Relaxed structures: F-43m InSb(110) on F-43m SiGe(110)

3 cells of InSb(110) on 4 of SiGe(110), with [1-1-2] along [1-10]; the film is strained by −2.2% and −2.2% in the plane and +1.8% along its normal. The learned potential PET-MAD placed the film on the substrate, for up to three pairs of terminations. DFT then relaxed up to 6 Å on each side of the interface, with the rest of the substrate held and the rest of the film rigid, and the same atoms of each slab alone.

The interface (48 Ge, 8 H, 30 In, 30 Sb and 48 Si atoms), relaxed in r2SCAN+rVV10:
164
Lattice="7.8213 0 0 0 11.061 0 0 0 60.48" pbc="T T F"
H 1.962 3.64 7.035
H 5.872 3.64 7.035
H 1.962 9.171 7.035
H 5.872 9.171 7.035
H 0.014 0.519 7.064
H 3.924 0.519 7.064
H 0.014 6.05 7.064
H 3.924 6.05 7.064
Si 0.007 1.399 8.272
Si 3.918 1.399 8.272
Ge 1.963 2.748 8.287
Ge 5.874 2.748 8.287
Si 0.007 6.929 8.272
Si 3.918 6.929 8.272
Ge 1.963 8.278 8.287
Ge 5.874 8.278 8.287
Ge 0.007 0.002 10.207
Ge 3.918 0.002 10.207
Si 1.961 4.153 10.206
Si 5.872 4.153 10.206
Ge 0.007 5.533 10.207
Ge 3.918 5.533 10.207
Si 1.961 9.684 10.206
Si 5.872 9.684 10.206
Si 0.003 1.384 12.16
Si 3.913 1.384 12.16
Ge 1.959 2.766 12.161
Ge 5.87 2.766 12.161
Si 0.003 6.914 12.16
Si 3.913 6.914 12.16
Ge 1.959 8.297 12.161
Ge 5.87 8.297 12.161
Ge 0 0 14.115
Ge 3.911 0 14.115
Si 1.955 4.148 14.115
Si 5.866 4.148 14.115
Ge 0 5.53 14.115
Ge 3.911 5.53 14.115
Si 1.955 9.678 14.115
Si 5.866 9.678 14.115
Si 0 1.383 16.071
Si 3.911 1.383 16.071
Ge 1.955 2.765 16.071
Ge 5.866 2.765 16.071
Si 0 6.913 16.071
Si 3.911 6.913 16.071
Ge 1.955 8.296 16.071
Ge 5.866 8.296 16.071
Ge 0 0 18.026
Ge 3.911 0 18.026
Si 1.955 4.148 18.026
Si 5.866 4.148 18.026
Ge 0 5.53 18.026
Ge 3.911 5.53 18.026
Si 1.955 9.678 18.026
Si 5.866 9.678 18.026
Si 0 1.383 19.981
Si 3.911 1.383 19.981
Ge 1.955 2.765 19.981
Ge 5.866 2.765 19.981
Si 0 6.913 19.981
Si 3.911 6.913 19.981
Ge 1.955 8.296 19.981
Ge 5.866 8.296 19.981
Ge 0 0 21.937
Ge 3.911 0 21.937
Si 1.955 4.148 21.937
Si 5.866 4.148 21.937
Ge 0 5.53 21.937
Ge 3.911 5.53 21.937
Si 1.955 9.678 21.937
Si 5.866 9.678 21.937
Si 0 1.383 23.892
Si 3.911 1.383 23.892
Ge 1.955 2.765 23.892
Ge 5.866 2.765 23.892
Si 0 6.913 23.892
Si 3.911 6.913 23.892
Ge 1.955 8.296 23.892
Ge 5.866 8.296 23.892
Ge 3.901 5.462 25.79
Ge 7.79 5.458 25.817
Si 5.897 9.733 25.824
Si 1.967 9.75 25.809
Ge 0.016 0.068 25.876
Ge 3.936 0.052 25.891
Si 1.939 4.097 25.884
Si 5.84 4.07 25.905
Si 3.936 6.94 27.617
Ge 1.953 8.245 27.625
Si 0.01 6.92 27.683
Ge 5.865 8.306 27.707
Si 3.869 1.348 27.95
Si 7.819 1.386 27.906
Ge 1.97 2.8 27.937
Ge 5.865 2.761 27.984
Ge 0.257 5.695 29.716
Ge 4.064 5.821 29.662
Si 1.706 9.361 29.692
Ge 7.639 10.847 29.694
Si 2.195 4.324 29.819
Si 6.021 4.417 29.788
Si 5.681 9.456 29.8
Ge 3.697 10.764 29.767
In 5.26 7.469 31.517
Sb 0.628 7.711 31.571
In 0.543 0.264 32.129
In 3.022 3.518 32.139
Sb 3.299 0.73 32.174
Sb 5.679 4.473 32.328
In 1.797 7.05 34.21
Sb 4.506 7.81 34.264
In 7.028 3.24 34.415
In 4.386 10.552 34.433
Sb 6.999 0.466 34.496
Sb 1.779 4.257 34.5
Sb 3.198 0.525 36.725
In 3.162 3.316 36.726
Sb 5.805 4.212 36.725
In 5.769 7.003 36.726
Sb 0.591 7.899 36.725
In 0.555 10.69 36.726
Sb 7.109 0.525 39.074
In 7.072 3.316 39.074
Sb 1.894 4.212 39.074
In 1.858 7.003 39.074
Sb 4.502 7.899 39.074
In 4.465 10.69 39.074
Sb 3.198 0.525 41.422
In 3.162 3.316 41.423
Sb 5.805 4.212 41.422
In 5.769 7.003 41.423
Sb 0.591 7.899 41.422
In 0.555 10.69 41.423
Sb 7.109 0.525 43.771
In 7.072 3.316 43.772
Sb 1.894 4.212 43.771
In 1.858 7.003 43.772
Sb 4.502 7.899 43.771
In 4.465 10.69 43.772
Sb 3.198 0.525 46.12
In 3.162 3.316 46.12
Sb 5.805 4.212 46.12
In 5.769 7.003 46.12
Sb 0.591 7.899 46.12
In 0.555 10.69 46.12
Sb 7.109 0.525 48.468
In 7.072 3.316 48.469
Sb 1.894 4.212 48.468
In 1.858 7.003 48.469
Sb 4.502 7.899 48.468
In 4.465 10.69 48.469
Sb 3.158 0.544 50.776
Sb 5.765 4.231 50.776
Sb 0.551 7.918 50.776
In 3.107 3.346 50.883
In 5.714 7.033 50.883
In 0.5 10.72 50.883
In 7.464 3.023 52.614
In 2.25 6.71 52.614
In 4.857 10.397 52.614
Sb 7.298 0.376 53.447
Sb 2.084 4.063 53.447
Sb 4.691 7.75 53.447

The strained slab of F-43m InSb(110) alone (30 In and 30 Sb atoms), relaxed in r2SCAN+rVV10:
60
Lattice="7.8213 0 0 0 11.061 0 0 0 35.84" pbc="T T F"
Sb 3.373 0.441 7.057
Sb 5.98 4.127 7.057
Sb 0.766 7.814 7.058
In 3.532 3.093 7.897
In 6.138 6.78 7.897
In 0.925 10.467 7.897
In 6.986 3.414 9.618
In 1.772 7.101 9.618
In 4.379 10.788 9.618
Sb 7.044 0.61 9.747
Sb 1.829 4.296 9.747
Sb 4.437 7.984 9.747
Sb 3.182 0.585 12.048
In 3.146 3.376 12.048
Sb 5.79 4.272 12.048
In 5.753 7.063 12.048
Sb 0.575 7.959 12.048
In 0.539 10.75 12.048
Sb 7.093 0.585 14.396
In 7.057 3.376 14.397
Sb 1.879 4.272 14.396
In 1.843 7.063 14.397
Sb 4.486 7.959 14.396
In 4.45 10.75 14.397
Sb 3.182 0.585 16.745
In 3.146 3.376 16.745
Sb 5.79 4.272 16.745
In 5.753 7.063 16.745
Sb 0.575 7.959 16.745
In 0.539 10.75 16.745
Sb 7.093 0.585 19.094
In 7.057 3.376 19.094
Sb 1.879 4.272 19.094
In 1.843 7.063 19.094
Sb 4.486 7.959 19.094
In 4.45 10.75 19.094
Sb 3.182 0.585 21.442
In 3.146 3.376 21.443
Sb 5.79 4.272 21.442
In 5.753 7.063 21.443
Sb 0.575 7.959 21.442
In 0.539 10.75 21.443
Sb 7.093 0.585 23.791
In 7.057 3.376 23.791
Sb 1.879 4.272 23.791
In 1.843 7.063 23.791
Sb 4.486 7.959 23.791
In 4.45 10.75 23.791
Sb 3.142 0.604 26.098
Sb 5.749 4.291 26.098
Sb 0.535 7.978 26.098
In 3.091 3.406 26.205
In 5.698 7.093 26.205
In 0.484 10.78 26.205
In 7.448 3.083 27.936
In 2.234 6.77 27.936
In 4.841 10.457 27.936
Sb 7.282 0.436 28.769
Sb 2.068 4.123 28.769
Sb 4.675 7.81 28.769
